Relaxed structures from a DFT study of CH3CCH adsorbed on Ru(10-11)

They can include metastable forms and reference structures, such as a clean host or a free molecule. Learned potentials proposed many of the starting structures, and made any amorphous part.

A slab (C3H4Ru56), relaxed in rev-vdW-DF2 with the first 28 atoms held:
63
Lattice="9.7555 0 0 -4.8777 9.4871 0 0 0 22.5" pbc="T T F"
Ru 3.493 0 6
Ru 8.371 1.355 6
Ru 3.493 2.711 6
Ru -1.385 4.066 6
Ru 3.493 5.421 6
Ru -1.385 6.777 6
Ru 3.493 8.132 6
Ru 0.866 0 6.343
Ru 5.743 1.355 6.343
Ru 0.866 2.711 6.343
Ru 5.744 4.066 6.343
Ru 0.866 5.421 6.343
Ru 5.744 6.777 6.343
Ru 0.866 8.132 6.343
Ru 7.241 0 8.058
Ru 2.363 1.355 8.058
Ru 7.241 2.711 8.058
Ru 2.363 4.066 8.058
Ru -2.515 5.421 8.058
Ru 2.363 6.777 8.058
Ru -2.515 8.132 8.058
Ru 4.614 0 8.401
Ru -0.264 1.355 8.401
Ru 4.614 2.711 8.401
Ru -0.264 4.066 8.401
Ru 4.614 5.421 8.401
Ru -0.264 6.777 8.401
Ru 4.614 8.132 8.401
Ru 1.236 5.428 10.145
Ru 1.219 0.006 10.154
Ru 6.097 1.365 10.155
Ru 1.223 2.724 10.154
Ru 6.111 4.072 10.159
Ru 6.111 6.787 10.161
Ru 1.223 8.134 10.153
Ru 8.347 0.013 10.485
Ru 3.471 1.354 10.485
Ru 8.356 2.71 10.483
Ru 3.494 4.069 10.481
Ru -1.389 5.425 10.472
Ru 3.493 6.783 10.478
Ru -1.399 8.142 10.485
Ru 0.133 1.373 12.144
Ru 4.99 2.691 12.143
Ru 0.147 4.062 12.133
Ru 0.148 6.79 12.132
Ru 4.99 8.165 12.14
Ru 0.135 9.484 12.143
Ru 5.03 5.431 12.162
Ru 2.342 0.019 12.424
Ru 7.221 1.355 12.428
Ru 2.346 2.725 12.43
Ru 2.349 5.429 12.416
Ru 2.343 8.132 12.428
Ru 7.25 3.991 12.518
Ru -2.508 6.871 12.521
C 6.197 5.419 13.888
C -2.144 5.433 13.95
H 5.574 5.407 14.796
H -0.187 5.423 14.85
C -1.247 5.435 15.148
H -1.436 4.548 15.775
H -1.422 6.338 15.757

A slab (C3H4Ru56), relaxed in rev-vdW-DF2 with the first 28 atoms held:
63
Lattice="9.7555 0 0 -4.8777 9.4871 0 0 0 22.5" pbc="T T F"
Ru 3.493 0 6
Ru 8.371 1.355 6
Ru 3.493 2.711 6
Ru -1.385 4.066 6
Ru 3.493 5.421 6
Ru -1.385 6.777 6
Ru 3.493 8.132 6
Ru 0.866 0 6.343
Ru 5.743 1.355 6.343
Ru 0.866 2.711 6.343
Ru 5.744 4.066 6.343
Ru 0.866 5.421 6.343
Ru 5.744 6.777 6.343
Ru 0.866 8.132 6.343
Ru 7.241 0 8.058
Ru 2.363 1.355 8.058
Ru 7.241 2.711 8.058
Ru 2.363 4.066 8.058
Ru -2.515 5.421 8.058
Ru 2.363 6.777 8.058
Ru -2.515 8.132 8.058
Ru 4.614 0 8.401
Ru -0.264 1.355 8.401
Ru 4.614 2.711 8.401
Ru -0.264 4.066 8.401
Ru 4.614 5.421 8.401
Ru -0.264 6.777 8.401
Ru 4.614 8.132 8.401
Ru 6.096 1.362 10.147
Ru 1.226 8.137 10.147
Ru 1.231 0.016 10.15
Ru 1.218 2.717 10.154
Ru 6.097 4.071 10.153
Ru 1.215 5.429 10.154
Ru 6.108 6.771 10.157
Ru 8.363 0.016 10.484
Ru 3.477 1.373 10.469
Ru 8.357 2.71 10.5
Ru 3.472 4.067 10.491
Ru -1.4 5.407 10.482
Ru 3.49 6.793 10.491
Ru -1.406 8.119 10.472
Ru 5.003 0.002 12.135
Ru 5.007 2.715 12.147
Ru 4.998 5.403 12.143
Ru 0.124 6.776 12.136
Ru 0.134 1.334 12.201
Ru 0.13 4.08 12.152
Ru 4.976 8.123 12.184
Ru 7.198 1.356 12.418
Ru 2.359 2.757 12.417
Ru 7.217 4.075 12.428
Ru 2.341 5.44 12.429
Ru 2.311 8.143 12.421
Ru 2.41 0.035 12.474
Ru -2.53 6.792 12.474
C -3.465 8.199 13.846
C -4.138 9.47 13.84
H -3.316 7.691 14.814
H -0.176 1.586 15.017
C 0.263 0.587 15.143
H 4.376 9.418 15.592
H 1.11 0.668 15.845

A slab (C3H4Ru56), relaxed in rev-vdW-DF2 with the first 28 atoms held:
63
Lattice="9.7555 0 0 -4.8777 9.4871 0 0 0 22.5" pbc="T T F"
Ru 3.493 0 6
Ru 8.371 1.355 6
Ru 3.493 2.711 6
Ru -1.385 4.066 6
Ru 3.493 5.421 6
Ru -1.385 6.777 6
Ru 3.493 8.132 6
Ru 0.866 0 6.343
Ru 5.743 1.355 6.343
Ru 0.866 2.711 6.343
Ru 5.744 4.066 6.343
Ru 0.866 5.421 6.343
Ru 5.744 6.777 6.343
Ru 0.866 8.132 6.343
Ru 7.241 0 8.058
Ru 2.363 1.355 8.058
Ru 7.241 2.711 8.058
Ru 2.363 4.066 8.058
Ru -2.515 5.421 8.058
Ru 2.363 6.777 8.058
Ru -2.515 8.132 8.058
Ru 4.614 0 8.401
Ru -0.264 1.355 8.401
Ru 4.614 2.711 8.401
Ru -0.264 4.066 8.401
Ru 4.614 5.421 8.401
Ru -0.264 6.777 8.401
Ru 4.614 8.132 8.401
Ru 6.097 1.363 10.146
Ru 6.097 4.074 10.134
Ru 6.105 6.776 10.133
Ru 1.249 8.151 10.108
Ru 1.214 2.724 10.159
Ru 1.224 5.436 10.167
Ru -3.659 9.486 10.156
Ru 8.355 0.01 10.482
Ru 3.464 1.355 10.482
Ru -1.399 2.724 10.495
Ru 3.461 4.071 10.48
Ru -1.406 5.425 10.492
Ru 3.484 6.787 10.475
Ru -1.398 8.124 10.494
Ru 5.016 0.013 12.128
Ru 4.978 2.7 12.135
Ru 5.011 5.431 12.136
Ru 5.038 8.119 12.149
Ru 0.131 1.344 12.151
Ru 0.121 4.104 12.233
Ru 0.138 6.803 12.167
Ru 2.345 0.013 12.429
Ru 7.209 1.34 12.417
Ru 2.325 2.717 12.431
Ru 2.394 5.423 12.434
Ru 2.356 8.137 12.411
Ru 7.185 3.966 12.456
Ru -2.522 6.78 12.551
C -1.438 4.959 13.786
C -0.786 6.204 13.864
H -1.732 4.465 14.739
H -0.138 7.87 15.098
C -0.452 6.824 15.199
H 0.373 6.263 15.67
H -1.324 6.776 15.875

A slab (C3H4Ru56), relaxed in rev-vdW-DF2 with the first 28 atoms held:
63
Lattice="9.7555 0 0 -4.8777 9.4871 0 0 0 22.5" pbc="T T F"
Ru 3.493 0 6
Ru 8.371 1.355 6
Ru 3.493 2.711 6
Ru -1.385 4.066 6
Ru 3.493 5.421 6
Ru -1.385 6.777 6
Ru 3.493 8.132 6
Ru 0.866 0 6.343
Ru 5.743 1.355 6.343
Ru 0.866 2.711 6.343
Ru 5.744 4.066 6.343
Ru 0.866 5.421 6.343
Ru 5.744 6.777 6.343
Ru 0.866 8.132 6.343
Ru 7.241 0 8.058
Ru 2.363 1.355 8.058
Ru 7.241 2.711 8.058
Ru 2.363 4.066 8.058
Ru -2.515 5.421 8.058
Ru 2.363 6.777 8.058
Ru -2.515 8.132 8.058
Ru 4.614 0 8.401
Ru -0.264 1.355 8.401
Ru 4.614 2.711 8.401
Ru -0.264 4.066 8.401
Ru 4.614 5.421 8.401
Ru -0.264 6.777 8.401
Ru 4.614 8.132 8.401
Ru 1.23 0.014 10.146
Ru 6.096 1.362 10.147
Ru 1.227 8.138 10.148
Ru 1.217 2.717 10.156
Ru 6.097 4.072 10.152
Ru 1.213 5.429 10.154
Ru 6.109 6.772 10.158
Ru 8.365 0.017 10.485
Ru 3.476 1.372 10.47
Ru 8.354 2.712 10.498
Ru 3.471 4.067 10.491
Ru -1.401 5.41 10.484
Ru 3.49 6.793 10.49
Ru -1.406 8.121 10.472
Ru 5.005 0.002 12.136
Ru 5.006 2.715 12.146
Ru 4.999 5.403 12.142
Ru 0.126 6.777 12.136
Ru 0.128 1.343 12.199
Ru 0.131 4.08 12.152
Ru 4.976 8.117 12.189
Ru 7.2 1.358 12.419
Ru 2.36 2.756 12.418
Ru 7.216 4.074 12.428
Ru 2.341 5.439 12.43
Ru 2.313 8.142 12.421
Ru 2.41 0.032 12.469
Ru -2.534 6.797 12.473
C -4.147 9.471 13.789
C -3.468 8.21 13.89
H 0.372 0.454 14.718
H -2.591 6.644 15.15
C -3.235 7.535 15.225
H 5.556 7.212 15.65
H -2.753 8.242 15.919

A slab (C3H4Ru56), relaxed in rev-vdW-DF2 with the first 28 atoms held:
63
Lattice="9.7555 0 0 -4.8777 9.4871 0 0 0 22.5" pbc="T T F"
Ru 3.493 0 6
Ru 8.371 1.355 6
Ru 3.493 2.711 6
Ru -1.385 4.066 6
Ru 3.493 5.421 6
Ru -1.385 6.777 6
Ru 3.493 8.132 6
Ru 0.866 0 6.343
Ru 5.743 1.355 6.343
Ru 0.866 2.711 6.343
Ru 5.744 4.066 6.343
Ru 0.866 5.421 6.343
Ru 5.744 6.777 6.343
Ru 0.866 8.132 6.343
Ru 7.241 0 8.058
Ru 2.363 1.355 8.058
Ru 7.241 2.711 8.058
Ru 2.363 4.066 8.058
Ru -2.515 5.421 8.058
Ru 2.363 6.777 8.058
Ru -2.515 8.132 8.058
Ru 4.614 0 8.401
Ru -0.264 1.355 8.401
Ru 4.614 2.711 8.401
Ru -0.264 4.066 8.401
Ru 4.614 5.421 8.401
Ru -0.264 6.777 8.401
Ru 4.614 8.132 8.401
Ru 6.104 1.359 10.148
Ru 1.218 2.717 10.137
Ru 6.115 4.072 10.147
Ru 1.218 5.427 10.136
Ru 1.216 0.009 10.154
Ru 6.101 6.789 10.152
Ru 1.214 8.137 10.154
Ru 8.35 0.006 10.497
Ru 3.469 1.36 10.485
Ru 8.349 2.714 10.491
Ru 3.472 4.071 10.46
Ru -1.408 5.426 10.491
Ru 3.468 6.784 10.483
Ru -1.406 8.136 10.499
Ru 5.015 -0.001 12.144
Ru 0.116 4.069 12.142
Ru 5.013 8.148 12.146
Ru 0.147 1.372 12.152
Ru 5.011 2.691 12.188
Ru 5.006 5.455 12.184
Ru 0.145 6.772 12.152
Ru 2.344 0.01 12.43
Ru 7.244 1.315 12.431
Ru 2.343 5.42 12.449
Ru -2.515 6.83 12.433
Ru 2.34 8.133 12.43
Ru 2.343 2.726 12.455
Ru 7.235 4.073 12.481
C 3.959 4.061 13.527
C 5.417 4.081 13.763
H 3.397 4.042 14.485
C 5.96 4.082 15.172
H 7.062 4.104 15.205
H 5.628 3.174 15.703
H 5.591 4.968 15.715
